Relaxed structures from a DFT study of an adlayer of atomic F on Mo(111)

They can include metastable forms and reference structures, such as a clean host or a free molecule. Learned potentials proposed many of the starting structures, and made any amorphous part.

A slab (F24Mo84), relaxed in rev-vdW-DF2 with the first 42 atoms held:
108
Lattice="11.7814 0 0 -5.8907 10.203 0 0 0 25" pbc="T T F"
Mo 9.257 0.486 6
Mo 1.683 1.943 6
Mo 5.891 3.401 6
Mo -1.683 4.859 6
Mo 2.525 6.316 6
Mo 6.732 7.774 6
Mo -0.841 9.231 6
Mo 6.732 0.972 6.909
Mo -0.841 2.429 6.909
Mo 3.366 3.887 6.909
Mo 7.574 5.344 6.909
Mo 0 6.802 6.909
Mo 4.208 8.26 6.909
Mo -3.366 9.717 6.909
Mo 0 0 7.818
Mo 4.208 1.458 7.818
Mo 8.415 2.915 7.818
Mo 0.842 4.373 7.818
Mo 5.049 5.83 7.818
Mo -2.525 7.288 7.818
Mo 1.683 8.745 7.818
Mo 9.257 0.486 8.727
Mo 1.683 1.943 8.727
Mo 5.891 3.401 8.727
Mo -1.683 4.859 8.727
Mo 2.525 6.316 8.727
Mo 6.732 7.774 8.727
Mo -0.841 9.231 8.727
Mo 6.732 0.972 9.636
Mo -0.841 2.429 9.636
Mo 3.366 3.887 9.636
Mo 7.574 5.344 9.636
Mo 0 6.802 9.636
Mo 4.208 8.26 9.636
Mo -3.366 9.717 9.636
Mo 0 0 10.545
Mo 4.208 1.458 10.545
Mo 8.415 2.915 10.545
Mo 0.842 4.373 10.545
Mo 5.049 5.83 10.545
Mo -2.525 7.288 10.545
Mo 1.683 8.745 10.545
Mo 9.265 0.472 11.449
Mo -1.682 4.857 11.439
Mo 1.687 1.933 11.469
Mo 5.88 3.402 11.47
Mo 2.529 6.331 11.452
Mo 6.717 7.769 11.451
Mo -0.835 9.24 11.466
Mo 6.744 0.971 12.384
Mo -0.838 2.436 12.367
Mo 3.358 3.892 12.386
Mo 7.583 5.333 12.368
Mo -0.009 6.796 12.366
Mo 4.209 8.255 12.415
Mo -3.369 9.703 12.384
Mo 8.435 2.898 13.24
Mo 0.841 4.393 13.238
Mo -2.55 7.273 13.234
Mo 4.207 1.454 13.273
Mo 5.014 5.83 13.271
Mo 1.697 8.769 13.267
Mo 5.903 10.171 13.266
Mo 1.669 1.929 14.138
Mo 5.879 3.416 14.14
Mo -0.825 9.228 14.139
Mo 9.283 0.519 14.172
Mo -1.687 4.855 14.176
Mo 2.471 6.321 14.174
Mo 6.745 7.728 14.17
Mo -0.857 2.466 15.028
Mo 7.618 5.341 15.034
Mo -0.035 6.765 15.03
Mo 6.72 0.942 15.28
Mo 3.393 3.885 15.282
Mo -3.382 9.739 15.28
Mo 4.206 8.257 15.436
Mo 0.057 0.049 15.741
Mo 5.061 5.751 15.743
Mo 1.602 8.771 15.741
Mo 4.203 1.455 15.756
F 7.271 3.051 15.902
F 1.285 3.314 15.899
F -1.831 8.201 15.903
F 9.287 1.682 16.179
F 1.464 5.743 16.175
F -4.03 7.151 16.175
F -0.111 1.663 16.928
Mo 9.049 3.599 16.91
Mo -0.081 4.579 16.912
F 6.546 5.092 16.929
Mo -2.252 6.39 16.913
F 0.293 7.814 16.929
F 3.53 0.067 17.033
F 7.628 0.111 17.014
F 5.743 1.559 17.031
F 3.341 2.733 17.034
F 3.655 5.09 17.011
F 5.306 7.375 16.964
F 2.888 7.746 16.96
F -4.56 9.37 17.011
F 4.42 9.653 16.962
F -1.216 3.505 18.201
F 1.199 4.274 18.248
F 8.691 5.12 18.2
F -0.758 5.936 18.204
F 8.146 2.65 18.251
F -2.629 7.647 18.252

A slab (F24Mo84), relaxed in rev-vdW-DF2 with the first 42 atoms held:
108
Lattice="11.7814 0 0 -5.8907 10.203 0 0 0 25" pbc="T T F"
Mo 9.257 0.486 6
Mo 1.683 1.943 6
Mo 5.891 3.401 6
Mo -1.683 4.859 6
Mo 2.525 6.316 6
Mo 6.732 7.774 6
Mo -0.841 9.231 6
Mo 6.732 0.972 6.909
Mo -0.841 2.429 6.909
Mo 3.366 3.887 6.909
Mo 7.574 5.344 6.909
Mo 0 6.802 6.909
Mo 4.208 8.26 6.909
Mo -3.366 9.717 6.909
Mo 0 0 7.818
Mo 4.208 1.458 7.818
Mo 8.415 2.915 7.818
Mo 0.842 4.373 7.818
Mo 5.049 5.83 7.818
Mo -2.525 7.288 7.818
Mo 1.683 8.745 7.818
Mo 9.257 0.486 8.727
Mo 1.683 1.943 8.727
Mo 5.891 3.401 8.727
Mo -1.683 4.859 8.727
Mo 2.525 6.316 8.727
Mo 6.732 7.774 8.727
Mo -0.841 9.231 8.727
Mo 6.732 0.972 9.636
Mo -0.841 2.429 9.636
Mo 3.366 3.887 9.636
Mo 7.574 5.344 9.636
Mo 0 6.802 9.636
Mo 4.208 8.26 9.636
Mo -3.366 9.717 9.636
Mo 0 0 10.545
Mo 4.208 1.458 10.545
Mo 8.415 2.915 10.545
Mo 0.842 4.373 10.545
Mo 5.049 5.83 10.545
Mo -2.525 7.288 10.545
Mo 1.683 8.745 10.545
Mo -1.69 4.869 11.431
Mo 2.529 6.339 11.436
Mo 9.27 0.474 11.457
Mo 1.691 1.921 11.475
Mo 5.871 3.398 11.468
Mo 6.742 7.772 11.459
Mo -0.855 9.233 11.478
Mo 6.728 0.962 12.394
Mo -0.824 2.426 12.36
Mo 3.341 3.886 12.361
Mo 7.601 5.338 12.382
Mo -0.024 6.802 12.356
Mo 4.219 8.272 12.391
Mo -3.356 9.681 12.433
Mo 8.441 2.884 13.221
Mo 0.853 4.396 13.199
Mo 5.03 5.85 13.24
Mo 1.691 8.769 13.244
Mo 4.18 1.446 13.326
Mo -5.867 10.161 13.29
Mo -2.537 7.282 13.376
Mo 5.787 3.407 14.076
Mo -1.643 4.8 14.132
Mo 2.53 6.361 14.087
Mo 9.293 0.55 14.183
Mo 1.66 1.908 14.169
Mo 6.693 7.765 14.168
Mo -0.858 9.178 14.226
Mo -0.831 2.482 15.02
Mo 7.603 5.244 15.091
Mo -0.007 6.75 15.07
Mo 6.741 0.966 15.169
Mo 3.328 4.012 15.18
Mo 4.19 8.268 15.47
Mo -3.407 9.621 15.476
F 7.522 3.191 15.685
Mo 5.019 5.752 15.72
Mo 1.666 8.802 15.7
Mo 0.041 0.043 15.786
Mo 4.147 1.425 15.852
F 1.248 3.301 15.962
F 1.509 5.713 16.074
F 7.504 7.079 16.103
F 9.374 1.782 16.29
Mo -2.219 6.529 16.349
F -0.737 9.885 16.306
F 5.834 1.987 16.831
F 7.599 0.211 16.94
F 3.408 2.897 16.911
Mo 9.143 3.731 16.902
Mo -0.115 4.658 16.902
F 6.45 4.974 16.9
F 0.357 7.799 16.868
F -0.091 1.654 16.974
F 3.612 5.178 16.994
F 5.223 7.332 16.998
F 2.854 7.783 16.989
F -2.422 8.364 17.041
F 4.388 9.665 16.992
F -4.751 9.235 17.1
F 2.95 0.546 17.197
F -3.096 5.432 17.907
F -0.875 6.172 17.952
F 8.1 2.921 18.236
F -1.244 3.751 18.318
F 1.147 4.494 18.283

A slab (F24Mo84, net moment 1 μB), relaxed in rev-vdW-DF2 with the first 42 atoms held:
108
Lattice="11.7814 0 0 -5.8907 10.203 0 0 0 25" pbc="T T F"
Mo 9.257 0.486 6
Mo 1.683 1.943 6
Mo 5.891 3.401 6
Mo -1.683 4.859 6
Mo 2.525 6.316 6
Mo 6.732 7.774 6
Mo -0.841 9.231 6
Mo 6.732 0.972 6.909
Mo -0.841 2.429 6.909
Mo 3.366 3.887 6.909
Mo 7.574 5.344 6.909
Mo 0 6.802 6.909
Mo 4.208 8.26 6.909
Mo -3.366 9.717 6.909
Mo 0 0 7.818
Mo 4.208 1.458 7.818
Mo 8.415 2.915 7.818
Mo 0.842 4.373 7.818
Mo 5.049 5.83 7.818
Mo -2.525 7.288 7.818
Mo 1.683 8.745 7.818
Mo 9.257 0.486 8.727
Mo 1.683 1.943 8.727
Mo 5.891 3.401 8.727
Mo -1.683 4.859 8.727
Mo 2.525 6.316 8.727
Mo 6.732 7.774 8.727
Mo -0.841 9.231 8.727
Mo 6.732 0.972 9.636
Mo -0.841 2.429 9.636
Mo 3.366 3.887 9.636
Mo 7.574 5.344 9.636
Mo 0 6.802 9.636
Mo 4.208 8.26 9.636
Mo -3.366 9.717 9.636
Mo 0 0 10.545
Mo 4.208 1.458 10.545
Mo 8.415 2.915 10.545
Mo 0.842 4.373 10.545
Mo 5.049 5.83 10.545
Mo -2.525 7.288 10.545
Mo 1.683 8.745 10.545
Mo 9.265 0.472 11.449
Mo -1.682 4.857 11.439
Mo 1.688 1.932 11.469
Mo 5.879 3.402 11.471
Mo 2.53 6.331 11.452
Mo 6.717 7.769 11.451
Mo -0.836 9.242 11.467
Mo 6.741 0.969 12.386
Mo -0.838 2.437 12.37
Mo 3.36 3.891 12.386
Mo 7.584 5.332 12.373
Mo -0.012 6.796 12.37
Mo 4.209 8.255 12.416
Mo -3.369 9.704 12.386
Mo 8.436 2.9 13.237
Mo 0.839 4.392 13.231
Mo -2.55 7.27 13.232
Mo 4.205 1.454 13.276
Mo 5.014 5.829 13.27
Mo 1.696 8.771 13.266
Mo 5.904 10.169 13.267
Mo 1.667 1.938 14.142
Mo 5.885 3.412 14.144
Mo -0.835 9.222 14.145
Mo 9.279 0.521 14.172
Mo -1.685 4.855 14.202
Mo 2.471 6.318 14.172
Mo 6.747 7.729 14.172
Mo -0.862 2.458 15.005
Mo 7.622 5.346 15.02
Mo -0.023 6.76 15.005
Mo 6.713 0.941 15.279
Mo 3.386 3.886 15.28
Mo -3.382 9.741 15.279
Mo 4.205 8.255 15.44
Mo 0.054 0.053 15.74
Mo 5.064 5.747 15.74
Mo 1.598 8.767 15.738
Mo 4.198 1.459 15.762
F 7.273 3.031 15.912
F 1.28 3.326 15.915
F -1.844 8.23 15.929
F 9.309 1.684 16.202
F 1.428 5.752 16.207
F -4.024 7.126 16.195
F -0.106 1.671 16.924
F 6.549 5.075 16.919
F 0.277 7.818 16.92
F 3.495 0.096 17.046
F 7.635 0.111 17.007
F 5.736 1.54 17.038
F 3.354 2.749 17.039
Mo 9.037 3.579 16.961
Mo -0.082 4.572 16.978
F 3.64 5.107 16.999
Mo -2.238 6.421 16.965
F 5.304 7.365 16.966
F 2.883 7.75 16.963
F -4.569 9.35 17
F 4.426 9.648 16.967
F -1.214 3.479 18.244
F 8.667 5.131 18.202
F -0.732 5.964 18.248
F 8.126 2.641 18.3
F 1.209 4.261 18.3
F -2.629 7.668 18.306

A slab (F26Mo84), relaxed in rev-vdW-DF2 with the first 42 atoms held:
110
Lattice="11.7814 0 0 -5.8907 10.203 0 0 0 25" pbc="T T F"
Mo 9.257 0.486 6
Mo 1.683 1.943 6
Mo 5.891 3.401 6
Mo -1.683 4.859 6
Mo 2.525 6.316 6
Mo 6.732 7.774 6
Mo -0.841 9.231 6
Mo 6.732 0.972 6.909
Mo -0.841 2.429 6.909
Mo 3.366 3.887 6.909
Mo 7.574 5.344 6.909
Mo 0 6.802 6.909
Mo 4.208 8.26 6.909
Mo -3.366 9.717 6.909
Mo 0 0 7.818
Mo 4.208 1.458 7.818
Mo 8.415 2.915 7.818
Mo 0.842 4.373 7.818
Mo 5.049 5.83 7.818
Mo -2.525 7.288 7.818
Mo 1.683 8.745 7.818
Mo 9.257 0.486 8.727
Mo 1.683 1.943 8.727
Mo 5.891 3.401 8.727
Mo -1.683 4.859 8.727
Mo 2.525 6.316 8.727
Mo 6.732 7.774 8.727
Mo -0.841 9.231 8.727
Mo 6.732 0.972 9.636
Mo -0.841 2.429 9.636
Mo 3.366 3.887 9.636
Mo 7.574 5.344 9.636
Mo 0 6.802 9.636
Mo 4.208 8.26 9.636
Mo -3.366 9.717 9.636
Mo 0 0 10.545
Mo 4.208 1.458 10.545
Mo 8.415 2.915 10.545
Mo 0.842 4.373 10.545
Mo 5.049 5.83 10.545
Mo -2.525 7.288 10.545
Mo 1.683 8.745 10.545
Mo 1.668 1.931 11.447
Mo -1.68 4.853 11.441
Mo 9.269 0.469 11.475
Mo 5.88 3.406 11.457
Mo 2.521 6.337 11.46
Mo 6.719 7.775 11.468
Mo -0.828 9.242 11.463
Mo 6.74 0.962 12.389
Mo -0.836 2.445 12.386
Mo 3.343 3.888 12.375
Mo 7.6 5.336 12.376
Mo -0.022 6.797 12.374
Mo 4.2 8.251 12.411
Mo -3.374 9.725 12.385
Mo 4.195 1.473 13.241
Mo 8.417 2.906 13.217
Mo -2.53 7.282 13.236
Mo 0.837 4.368 13.253
Mo 5.022 5.815 13.256
Mo 1.711 8.756 13.347
Mo 5.885 10.182 13.341
Mo 9.257 0.512 14.133
Mo 1.678 1.976 14.135
Mo 5.88 3.376 14.101
Mo 6.768 7.77 14.123
Mo -0.896 9.262 14.138
Mo -1.706 4.836 14.229
Mo 2.47 6.286 14.169
Mo -0.219 6.793 14.98
Mo -0.793 2.606 15.071
Mo 7.576 5.138 15.08
Mo -3.342 9.757 15.148
Mo 6.706 0.976 15.179
Mo 3.376 3.932 15.331
Mo 4.246 8.176 15.287
Mo 4.248 1.549 15.738
Mo 5.118 5.789 15.74
Mo 1.562 8.578 15.831
Mo -0.029 0.129 15.885
F 9.173 1.81 15.947
F 1.849 5.356 16.041
F -3.889 7.066 16.011
F 1.627 1.266 16.221
F 7.405 3.331 16.299
F -0.171 9.497 16.299
F 0.672 3.422 16.441
F -1.613 7.745 16.378
F 7.832 0.115 16.829
F -4.592 9.168 16.836
F 4.301 9.572 16.814
F 5.343 7.439 16.894
F 2.951 7.61 16.854
F -2.327 10.188 16.906
F 5.811 1.7 16.986
F 3.239 2.749 17.036
F 6.581 5.33 17.017
F 0.559 7.042 17.046
F -0.596 1.532 17.124
Mo 9.194 3.537 17.13
F 3.958 4.974 17.117
Mo -2.453 6.195 17.227
Mo -0.03 5.059 17.264
F -0.924 3.617 18.322
F 8.637 2.304 18.427
F 8.558 4.822 18.517
F -3.199 7.379 18.483
F 1.294 5.069 18.605
F -1.058 6.049 18.671

A slab (F26Mo84), relaxed in rev-vdW-DF2 with the first 42 atoms held:
110
Lattice="11.7814 0 0 -5.8907 10.203 0 0 0 25" pbc="T T F"
Mo 9.257 0.486 6
Mo 1.683 1.943 6
Mo 5.891 3.401 6
Mo -1.683 4.859 6
Mo 2.525 6.316 6
Mo 6.732 7.774 6
Mo -0.841 9.231 6
Mo 6.732 0.972 6.909
Mo -0.841 2.429 6.909
Mo 3.366 3.887 6.909
Mo 7.574 5.344 6.909
Mo 0 6.802 6.909
Mo 4.208 8.26 6.909
Mo -3.366 9.717 6.909
Mo 0 0 7.818
Mo 4.208 1.458 7.818
Mo 8.415 2.915 7.818
Mo 0.842 4.373 7.818
Mo 5.049 5.83 7.818
Mo -2.525 7.288 7.818
Mo 1.683 8.745 7.818
Mo 9.257 0.486 8.727
Mo 1.683 1.943 8.727
Mo 5.891 3.401 8.727
Mo -1.683 4.859 8.727
Mo 2.525 6.316 8.727
Mo 6.732 7.774 8.727
Mo -0.841 9.231 8.727
Mo 6.732 0.972 9.636
Mo -0.841 2.429 9.636
Mo 3.366 3.887 9.636
Mo 7.574 5.344 9.636
Mo 0 6.802 9.636
Mo 4.208 8.26 9.636
Mo -3.366 9.717 9.636
Mo 0 0 10.545
Mo 4.208 1.458 10.545
Mo 8.415 2.915 10.545
Mo 0.842 4.373 10.545
Mo 5.049 5.83 10.545
Mo -2.525 7.288 10.545
Mo 1.683 8.745 10.545
Mo 1.672 1.931 11.445
Mo 9.261 0.48 11.463
Mo 5.893 3.391 11.481
Mo -1.685 4.866 11.459
Mo 2.514 6.323 11.463
Mo 6.725 7.779 11.464
Mo -0.817 9.234 11.452
Mo 6.766 0.957 12.412
Mo -0.867 2.436 12.401
Mo 3.353 3.9 12.367
Mo 7.595 5.336 12.355
Mo -0.018 6.792 12.372
Mo 4.189 8.248 12.393
Mo -3.349 9.721 12.385
Mo 0.814 4.363 13.233
Mo 5.009 5.813 13.24
Mo 4.191 1.453 13.256
Mo 8.489 2.932 13.288
Mo -2.522 7.336 13.263
Mo 1.731 8.738 13.322
Mo 5.89 10.189 13.294
Mo 1.642 1.992 14.051
Mo 5.86 3.403 14.081
Mo 6.756 7.785 14.079
Mo -0.83 9.209 14.121
Mo 9.316 0.41 14.154
Mo 2.492 6.288 14.188
Mo -1.683 4.861 14.273
Mo 7.649 5.521 14.973
Mo -0.064 6.71 15.031
Mo -0.926 2.543 15.306
Mo 3.433 3.91 15.284
Mo 6.722 0.909 15.358
F 7.527 2.813 15.406
Mo 4.304 8.146 15.358
Mo -3.201 9.509 15.417
Mo 5.169 5.721 15.713
Mo 4.25 1.513 15.756
F 0.974 3.272 15.821
Mo 1.604 8.639 15.847
Mo -5.789 10.201 15.833
F 1.806 1.101 16.009
F 9.288 1.456 15.985
F 1.563 5.551 16.134
F -0.203 9.553 16.21
F -1.996 7.97 16.252
F 7.723 6.823 16.648
F 6.847 4.596 16.819
F 2.966 7.642 16.888
F 4.465 9.527 16.887
F 5.821 1.826 16.991
F 3.243 2.759 16.994
Mo -0.137 4.597 17
F 3.85 5.021 17.042
F 5.351 7.282 16.979
F 0.428 7.463 17.006
F 3.649 0.085 17.111
F 7.74 0.059 17.065
F -0.316 1.552 17.064
Mo 8.823 3.894 17.069
F -4.509 9.185 17.077
Mo -2.286 6.307 17.353
F -1.31 3.393 18.145
F 7.97 2.64 18.18
F 1.193 4.123 18.236
F -0.69 5.821 18.49
F 8.759 5.016 18.724
F -2.643 7.512 18.755

A slab (F26Mo84), relaxed in rev-vdW-DF2 with the first 42 atoms held:
110
Lattice="11.7814 0 0 -5.8907 10.203 0 0 0 25" pbc="T T F"
Mo 9.257 0.486 6
Mo 1.683 1.943 6
Mo 5.891 3.401 6
Mo -1.683 4.859 6
Mo 2.525 6.316 6
Mo 6.732 7.774 6
Mo -0.841 9.231 6
Mo 6.732 0.972 6.909
Mo -0.841 2.429 6.909
Mo 3.366 3.887 6.909
Mo 7.574 5.344 6.909
Mo 0 6.802 6.909
Mo 4.208 8.26 6.909
Mo -3.366 9.717 6.909
Mo 0 0 7.818
Mo 4.208 1.458 7.818
Mo 8.415 2.915 7.818
Mo 0.842 4.373 7.818
Mo 5.049 5.83 7.818
Mo -2.525 7.288 7.818
Mo 1.683 8.745 7.818
Mo 9.257 0.486 8.727
Mo 1.683 1.943 8.727
Mo 5.891 3.401 8.727
Mo -1.683 4.859 8.727
Mo 2.525 6.316 8.727
Mo 6.732 7.774 8.727
Mo -0.841 9.231 8.727
Mo 6.732 0.972 9.636
Mo -0.841 2.429 9.636
Mo 3.366 3.887 9.636
Mo 7.574 5.344 9.636
Mo 0 6.802 9.636
Mo 4.208 8.26 9.636
Mo -3.366 9.717 9.636
Mo 0 0 10.545
Mo 4.208 1.458 10.545
Mo 8.415 2.915 10.545
Mo 0.842 4.373 10.545
Mo 5.049 5.83 10.545
Mo -2.525 7.288 10.545
Mo 1.683 8.745 10.545
Mo -1.68 4.86 11.447
Mo 9.261 0.485 11.451
Mo 1.684 1.933 11.454
Mo 5.879 3.39 11.468
Mo 2.521 6.315 11.465
Mo 6.731 7.787 11.462
Mo -0.844 9.236 11.472
Mo 6.721 0.948 12.374
Mo -0.85 2.46 12.395
Mo 3.373 3.876 12.367
Mo 7.592 5.334 12.37
Mo -0.015 6.803 12.38
Mo 4.205 8.244 12.379
Mo -3.343 9.724 12.419
Mo 0.835 4.391 13.235
Mo 5.056 5.83 13.218
Mo 8.439 2.926 13.255
Mo -2.541 7.28 13.251
Mo 1.694 8.735 13.297
Mo 5.878 10.194 13.278
Mo 4.167 1.423 13.386
Mo 1.599 1.985 14.011
Mo 9.306 0.444 14.063
Mo 5.864 3.4 14.14
Mo 6.773 7.777 14.144
Mo -1.706 4.885 14.234
Mo 2.486 6.283 14.15
Mo -0.852 9.184 14.178
Mo 6.862 1.034 14.986
Mo 7.595 5.371 15.029
Mo -0.009 6.696 15.017
Mo 3.49 3.937 15.131
Mo 4.25 8.211 15.174
Mo -1.134 2.47 15.369
Mo -3.155 9.609 15.447
F 0.796 3.231 15.714
Mo 5.095 5.746 15.701
Mo 5.854 10.179 15.826
F 1.672 1.052 15.924
F 6.95 2.898 16.038
F -1.849 8.154 16.044
Mo 1.443 8.82 15.993
Mo 4.514 1.32 16.115
F 8.879 1.487 16.123
F 1.244 5.546 16.321
F -3.979 7.052 16.302
F 2.761 7.287 16.313
F 3.044 2.636 16.593
F 6.101 0.136 16.786
F 4.249 9.545 16.763
Mo 8.801 3.489 16.925
F 6.514 5.069 16.934
F 5.15 7.36 16.91
Mo -0.292 4.493 17.027
F 3.74 4.908 16.966
F 0.203 7.628 17.016
F -0.464 1.514 17.102
Mo -2.243 6.292 17.09
F -4.646 9.246 17.085
F 3.538 0.015 17.291
F 5.155 2.187 17.665
F 2.109 9.284 17.698
F 1.024 3.916 18.247
F 7.976 2.515 18.291
F -1.467 3.41 18.258
F 8.553 5.047 18.251
F -2.579 7.579 18.416
F -0.83 5.779 18.454

A slab (F26Mo84), relaxed in rev-vdW-DF2 with the first 42 atoms held:
110
Lattice="11.7814 0 0 -5.8907 10.203 0 0 0 25" pbc="T T F"
Mo 9.257 0.486 6
Mo 1.683 1.943 6
Mo 5.891 3.401 6
Mo -1.683 4.859 6
Mo 2.525 6.316 6
Mo 6.732 7.774 6
Mo -0.841 9.231 6
Mo 6.732 0.972 6.909
Mo -0.841 2.429 6.909
Mo 3.366 3.887 6.909
Mo 7.574 5.344 6.909
Mo 0 6.802 6.909
Mo 4.208 8.26 6.909
Mo -3.366 9.717 6.909
Mo 0 0 7.818
Mo 4.208 1.458 7.818
Mo 8.415 2.915 7.818
Mo 0.842 4.373 7.818
Mo 5.049 5.83 7.818
Mo -2.525 7.288 7.818
Mo 1.683 8.745 7.818
Mo 9.257 0.486 8.727
Mo 1.683 1.943 8.727
Mo 5.891 3.401 8.727
Mo -1.683 4.859 8.727
Mo 2.525 6.316 8.727
Mo 6.732 7.774 8.727
Mo -0.841 9.231 8.727
Mo 6.732 0.972 9.636
Mo -0.841 2.429 9.636
Mo 3.366 3.887 9.636
Mo 7.574 5.344 9.636
Mo 0 6.802 9.636
Mo 4.208 8.26 9.636
Mo -3.366 9.717 9.636
Mo 0 0 10.545
Mo 4.208 1.458 10.545
Mo 8.415 2.915 10.545
Mo 0.842 4.373 10.545
Mo 5.049 5.83 10.545
Mo -2.525 7.288 10.545
Mo 1.683 8.745 10.545
Mo -1.682 4.857 11.445
Mo 9.262 0.479 11.466
Mo 1.677 1.937 11.453
Mo 5.881 3.419 11.458
Mo 2.53 6.332 11.457
Mo 6.715 7.774 11.471
Mo -0.842 9.227 11.462
Mo 6.742 0.989 12.372
Mo -0.828 2.423 12.368
Mo 3.36 3.872 12.388
Mo 7.569 5.34 12.387
Mo -0.005 6.79 12.358
Mo 4.202 8.275 12.442
Mo -3.39 9.719 12.356
Mo 4.218 1.477 13.229
Mo 8.45 2.948 13.248
Mo 0.858 4.364 13.254
Mo 5.035 5.842 13.277
Mo -2.569 7.231 13.292
Mo 1.701 8.736 13.301
Mo 5.841 10.199 13.342
Mo 1.684 1.938 14.137
Mo -1.669 4.861 14.09
Mo -0.884 9.209 14.055
Mo 9.277 0.525 14.183
Mo 5.898 3.399 14.177
Mo 2.495 6.267 14.158
Mo 6.733 7.787 14.17
Mo -0.698 2.558 15.013
Mo -0.18 6.872 15.044
Mo -3.304 9.742 14.98
Mo 6.709 0.919 15.071
Mo 7.525 5.285 15.131
Mo 3.389 3.881 15.244
Mo 4.136 8.266 15.389
Mo 4.278 1.41 15.691
Mo 5.144 5.836 15.748
Mo 1.523 8.627 15.775
F 8.46 1.322 15.985
F 1.796 5.195 15.973
Mo 11.485 0.202 16.245
F 1.575 1.048 16.211
F -4.678 8.742 16.183
F 6.102 2.469 16.355
F 8.6 3.801 16.396
F 0.646 3.268 16.584
F -1.448 7.601 16.73
F -3.503 6.464 16.756
F -2.268 10.03 16.828
F 3.245 2.659 16.937
F 6.492 4.938 16.949
F 2.884 7.512 16.859
F 10.463 1.994 17.028
F 3.934 4.904 17.016
F 0.681 6.914 17.043
F 5.252 7.428 16.998
F 3.89 9.633 16.96
F 0.722 10.059 16.974
Mo 0.262 4.971 17.56
F 0.203 0.071 18.048
Mo -2.091 3.739 18.03
Mo -2.047 6.235 18.046
F 1.823 4.92 18.623
F -0.28 3.591 18.931
F 8.359 4.975 18.878
F -0.305 6.165 19.109
F 9.251 2.798 19.588
F -2.494 7.155 19.61

A slab (F28Mo84), relaxed in rev-vdW-DF2 with the first 42 atoms held:
112
Lattice="11.7814 0 0 -5.8907 10.203 0 0 0 25" pbc="T T F"
Mo 9.257 0.486 6
Mo 1.683 1.943 6
Mo 5.891 3.401 6
Mo -1.683 4.859 6
Mo 2.525 6.316 6
Mo 6.732 7.774 6
Mo -0.841 9.231 6
Mo 6.732 0.972 6.909
Mo -0.841 2.429 6.909
Mo 3.366 3.887 6.909
Mo 7.574 5.344 6.909
Mo 0 6.802 6.909
Mo 4.208 8.26 6.909
Mo -3.366 9.717 6.909
Mo 0 0 7.818
Mo 4.208 1.458 7.818
Mo 8.415 2.915 7.818
Mo 0.842 4.373 7.818
Mo 5.049 5.83 7.818
Mo -2.525 7.288 7.818
Mo 1.683 8.745 7.818
Mo 9.257 0.486 8.727
Mo 1.683 1.943 8.727
Mo 5.891 3.401 8.727
Mo -1.683 4.859 8.727
Mo 2.525 6.316 8.727
Mo 6.732 7.774 8.727
Mo -0.841 9.231 8.727
Mo 6.732 0.972 9.636
Mo -0.841 2.429 9.636
Mo 3.366 3.887 9.636
Mo 7.574 5.344 9.636
Mo 0 6.802 9.636
Mo 4.208 8.26 9.636
Mo -3.366 9.717 9.636
Mo 0 0 10.545
Mo 4.208 1.458 10.545
Mo 8.415 2.915 10.545
Mo 0.842 4.373 10.545
Mo 5.049 5.83 10.545
Mo -2.525 7.288 10.545
Mo 1.683 8.745 10.545
Mo 5.89 3.388 11.438
Mo 9.267 0.481 11.452
Mo 1.674 1.945 11.466
Mo -1.688 4.864 11.461
Mo 2.507 6.318 11.458
Mo 6.734 7.771 11.477
Mo -0.855 9.232 11.49
Mo 6.754 0.963 12.334
Mo 7.592 5.326 12.348
Mo 4.215 8.251 12.327
Mo -0.829 2.433 12.384
Mo 3.351 3.886 12.353
Mo -0.029 6.788 12.398
Mo -3.345 9.72 12.413
Mo 4.207 1.468 13.301
Mo 8.408 2.895 13.29
Mo 0.827 4.382 13.255
Mo 5.032 5.806 13.269
Mo 1.674 8.739 13.263
Mo 5.871 10.198 13.296
Mo -2.568 7.286 13.352
Mo 9.355 0.443 14.099
Mo 5.907 3.369 14.072
Mo 2.51 6.333 14.139
Mo 6.744 7.737 14.059
Mo 1.678 1.982 14.193
Mo -1.751 4.83 14.187
Mo -0.759 9.297 14.213
Mo 6.709 0.929 15.03
Mo 3.316 3.934 15.021
Mo 7.528 5.247 15.028
Mo 4.162 8.166 15.032
Mo -3.379 9.852 15.036
Mo -0.867 2.565 15.14
Mo 0.023 6.73 15.119
Mo 0.921 4.416 15.889
Mo 1.942 8.826 16.043
F 8.475 0.607 16.062
Mo 4.446 1.603 16.106
F 5.1 3.635 16.114
F -1.233 8.139 16.121
Mo 6.009 9.816 16.237
F 1.512 1.238 16.294
Mo -2.921 6.86 16.413
F 10.634 1.092 16.601
F -4.11 8.556 16.618
F 7.423 3.925 16.671
F 6.958 6.255 16.784
F -2.236 10.123 16.778
F 2.568 3.65 16.878
F -1.226 5.855 16.853
F 0.91 7.421 16.892
F 4.972 8.178 16.879
F 6.268 1.308 16.998
Mo 9.373 4.02 17.013
F -0.423 3.296 17.183
F 1.032 5.266 17.593
F 8.842 2.401 17.724
F 4.085 5.779 17.705
F 2.561 9.056 17.798
F 4.068 2.083 17.887
F -5.488 9.987 18.081
F -2.82 7.226 18.25
F -2.006 4.604 18.725
F 5.755 4.412 19.121
F 5.679 6.992 19.389
Mo 4.439 5.638 19.535
F 3.205 4.29 19.679
F 3.128 6.883 19.857
F 4.819 5.489 21.324
